Relaxed structures: Fm-3m Ca(111) on P6/mmm SrAg5(0001)

9 cells of Ca(111) on 4 of SrAg5(0001), with [1-10] along [11-20]; the film is strained by −3.3% and −3.3% in the plane and +0.6% along its normal. The learned potential PET-MAD placed the film on the substrate, for up to three pairs of terminations. DFT then relaxed up to 6 Å on each side of the interface, with the rest of the substrate held and the rest of the film rigid, and the same atoms of each slab alone.

The interface (Ag60Ca36Sr12), relaxed in r2SCAN+rVV10:
108
Lattice="11.3937 0 0 -5.6969 9.8673 0 0 0 38.4" pbc="T T F"
Ag 2.848 1.652 7.444
Ag 8.545 1.652 7.444
Ag -0.002 3.29 7.441
Ag 5.694 3.29 7.441
Ag 0 6.586 7.444
Ag 5.697 6.586 7.444
Ag -2.851 8.224 7.441
Ag 2.846 8.224 7.441
Sr 0.002 0.004 7.679
Sr 5.699 0.004 7.679
Sr -2.847 4.938 7.679
Sr 2.85 4.938 7.679
Ag -1.425 2.467 9.752
Ag 1.424 2.467 9.752
Ag 4.272 2.467 9.752
Ag 7.121 2.467 9.752
Ag -0.003 4.931 9.752
Ag 5.694 4.931 9.752
Ag -4.273 7.4 9.752
Ag -1.424 7.401 9.752
Ag 1.424 7.4 9.752
Ag 4.273 7.401 9.752
Ag -2.851 9.865 9.752
Ag 2.846 9.865 9.752
Sr 0 0 12.035
Sr 5.697 0 12.035
Ag 2.848 1.645 12.035
Ag 8.545 1.645 12.035
Ag 0 3.289 12.035
Ag 5.697 3.289 12.035
Sr -2.848 4.934 12.035
Sr 2.848 4.934 12.035
Ag 0 6.578 12.035
Ag 5.697 6.578 12.035
Ag -2.848 8.223 12.035
Ag 2.848 8.223 12.035
Ag 2.852 0.021 14.305
Ag -1.415 2.455 14.315
Ag 1.443 2.456 14.292
Ag 4.255 2.456 14.306
Ag 7.113 2.452 14.3
Ag 0.015 4.933 14.314
Ag 5.683 4.935 14.313
Ag -4.279 7.412 14.312
Ag -1.414 7.417 14.305
Ag 1.443 7.412 14.304
Ag 4.256 7.412 14.295
Ag 2.85 9.847 14.306
Sr -2.845 4.935 16.429
Ag 8.525 1.551 16.535
Ag 0.112 3.226 16.536
Ag 5.631 3.226 16.532
Ag 0.08 6.641 16.535
Ag 5.593 6.643 16.536
Ag -2.835 8.317 16.535
Ag 2.828 1.652 16.659
Ag 2.863 8.213 16.659
Sr 11.389 0 16.914
Sr 2.854 4.934 16.9
Sr -0.002 9.866 16.913
Ag -1.492 2.589 18.7
Ag 7.189 2.587 18.72
Ag -0.131 4.934 18.701
Ag 5.832 4.934 18.698
Ag -4.203 7.28 18.704
Ag -1.492 7.281 18.716
Ag 8.549 0.047 19.015
Ag 1.389 2.491 19.017
Ag 4.31 2.494 19.008
Ag 1.391 7.375 19.016
Ag 4.313 7.381 19.021
Ag -2.853 9.823 19.012
Ca -2.844 4.937 20.613
Ca -0.917 1.587 21.31
Ca 6.638 1.598 21.337
Ca 1.02 4.948 21.314
Ca 4.696 4.957 21.317
Ca -0.907 8.27 21.33
Ca 6.609 8.267 21.319
Ca 2.856 1.649 21.578
Ca 2.854 8.228 21.581
Ca -0.966 3.859 24.466
Ca 6.66 3.864 24.474
Ca -2.85 7.123 24.474
Ca 0.925 0.546 24.627
Ca 4.774 0.547 24.629
Ca 8.544 0.577 24.631
Ca 2.849 3.881 24.628
Ca 0.935 7.133 24.63
Ca 4.759 7.133 24.634
Ca 0.928 2.767 27.81
Ca 4.726 2.767 27.81
Ca 8.524 2.767 27.81
Ca -0.971 6.056 27.81
Ca 2.827 6.056 27.81
Ca 6.625 6.056 27.81
Ca -2.87 9.346 27.81
Ca 0.928 9.346 27.81
Ca 4.726 9.346 27.81
Ca 2.824 1.679 30.985
Ca 6.622 1.679 30.985
Ca 10.42 1.679 30.985
Ca 0.925 4.968 30.985
Ca 4.723 4.968 30.985
Ca 8.521 4.968 30.985
Ca -0.974 8.258 30.985
Ca 2.824 8.258 30.985
Ca 6.622 8.258 30.985

The strained slab of Fm-3m Ca(111) alone (Ca36), relaxed in r2SCAN+rVV10:
36
Lattice="11.3937 0 0 -5.6969 9.8673 0 0 0 23.04" pbc="T T F"
Ca -0.955 1.659 6.75
Ca 6.643 1.659 6.749
Ca -2.853 4.948 6.744
Ca 4.744 4.948 6.749
Ca 2.844 1.658 6.77
Ca 0.944 4.947 6.75
Ca -4.752 8.236 6.75
Ca -0.954 8.235 6.751
Ca 2.844 8.236 6.771
Ca 0.942 0.568 9.911
Ca 4.744 0.568 9.911
Ca 8.54 0.57 9.912
Ca -0.955 3.858 9.905
Ca 2.843 3.86 9.911
Ca 6.64 3.858 9.903
Ca -2.855 7.148 9.904
Ca 0.942 7.147 9.913
Ca 4.742 7.147 9.913
Ca 0.943 2.759 13.122
Ca 4.741 2.759 13.122
Ca 8.538 2.759 13.122
Ca -0.956 6.048 13.122
Ca 2.841 6.048 13.122
Ca 6.64 6.048 13.122
Ca -2.855 9.338 13.122
Ca 0.943 9.338 13.122
Ca 4.74 9.338 13.122
Ca -0.959 1.671 16.296
Ca 2.839 1.671 16.296
Ca 6.637 1.671 16.296
Ca -2.858 4.96 16.296
Ca 0.94 4.96 16.296
Ca 4.738 4.96 16.296
Ca -4.757 8.25 16.296
Ca -0.959 8.25 16.296
Ca 2.839 8.25 16.296

The interface (Ag60Ca36Sr12), relaxed in r2SCAN+rVV10:
108
Lattice="11.3937 0 0 -5.6969 9.8673 0 0 0 38.4" pbc="T T F"
Ag 2.843 0.004 7.373
Ag 8.54 0.004 7.373
Ag 1.418 2.469 7.372
Ag 4.268 2.471 7.371
Ag 7.115 2.469 7.372
Ag 9.965 2.471 7.371
Ag -0.006 4.938 7.373
Ag 5.691 4.938 7.373
Ag -1.43 7.403 7.372
Ag 1.419 7.405 7.371
Ag 4.267 7.403 7.372
Ag 7.116 7.405 7.371
Sr 0.004 0.002 9.506
Sr 5.7 0.002 9.506
Sr -2.845 4.936 9.506
Sr 2.852 4.936 9.506
Ag 2.849 1.65 9.626
Ag 8.546 1.65 9.626
Ag 0.004 3.293 9.627
Ag 5.701 3.293 9.627
Ag 0.001 6.583 9.626
Ag 5.698 6.583 9.626
Ag -2.845 8.226 9.627
Ag 2.852 8.226 9.627
Ag 2.848 0 11.886
Ag 8.545 0 11.886
Ag -1.424 2.467 11.886
Ag 1.424 2.467 11.886
Ag 4.273 2.467 11.886
Ag 7.121 2.467 11.886
Ag 0 4.934 11.886
Ag 5.697 4.934 11.886
Ag -4.273 7.4 11.886
Ag -1.424 7.4 11.886
Ag 1.424 7.4 11.886
Ag 4.273 7.4 11.886
Sr 0.001 0.003 14.017
Sr 2.851 4.932 14.014
Sr 8.542 4.936 14.017
Sr -0.002 9.862 14.025
Ag 8.521 1.657 14.14
Ag 2.832 1.654 14.186
Ag 0.033 3.286 14.164
Ag 5.702 3.278 14.171
Ag -0.027 6.592 14.184
Ag 5.676 6.595 14.186
Ag -2.829 8.211 14.193
Ag 2.877 8.193 14.167
Ag 8.545 0.022 16.393
Ag 7.143 2.45 16.409
Ag 9.951 2.456 16.392
Ag -0.007 4.921 16.446
Ag 5.715 4.918 16.449
Ag 1.429 7.426 16.444
Ag 2.842 0.006 16.479
Ag 1.398 2.462 16.455
Ag 4.285 2.464 16.466
Ag -1.414 7.402 16.493
Ag 4.264 7.417 16.47
Ag 7.12 7.392 16.478
Sr 2.852 4.942 18.12
Sr -2.83 5.022 18.151
Sr -5.62 9.801 18.152
Sr -0.095 9.838 18.164
Ag -0.226 3.119 18.841
Ag 5.987 3.152 18.846
Ag 2.831 8.52 18.847
Ag 8.557 1.644 18.935
Ag 2.775 1.933 18.884
Ag 5.471 6.441 18.877
Ag 0.221 6.468 18.855
Ag -2.821 8.199 18.973
Ca 2.894 0.479 21.427
Ca 6.798 0.586 21.43
Ca 10.405 0.601 21.434
Ca 8.583 3.715 21.426
Ca 0.999 3.835 21.384
Ca 4.772 3.829 21.393
Ca -0.956 7.146 21.442
Ca 2.902 7.105 21.389
Ca 6.738 7.14 21.431
Ca 2.888 2.733 24.643
Ca -2.806 6.014 24.638
Ca 0.994 6.022 24.644
Ca 4.79 6.019 24.646
Ca -4.708 9.312 24.639
Ca -0.9 9.314 24.636
Ca -0.908 2.733 24.651
Ca 6.689 2.731 24.651
Ca 2.894 9.31 24.652
Ca 0.971 1.645 27.868
Ca 4.769 1.645 27.868
Ca 8.567 1.645 27.868
Ca -0.928 4.934 27.868
Ca 2.87 4.934 27.868
Ca 6.668 4.934 27.868
Ca -2.827 8.223 27.868
Ca 0.971 8.223 27.868
Ca 4.769 8.223 27.868
Ca 2.868 0.557 31.042
Ca 6.665 0.557 31.042
Ca 10.463 0.557 31.042
Ca 0.969 3.846 31.042
Ca 4.767 3.846 31.042
Ca 8.565 3.846 31.042
Ca -0.93 7.136 31.042
Ca 2.868 7.136 31.042
Ca 6.665 7.136 31.042
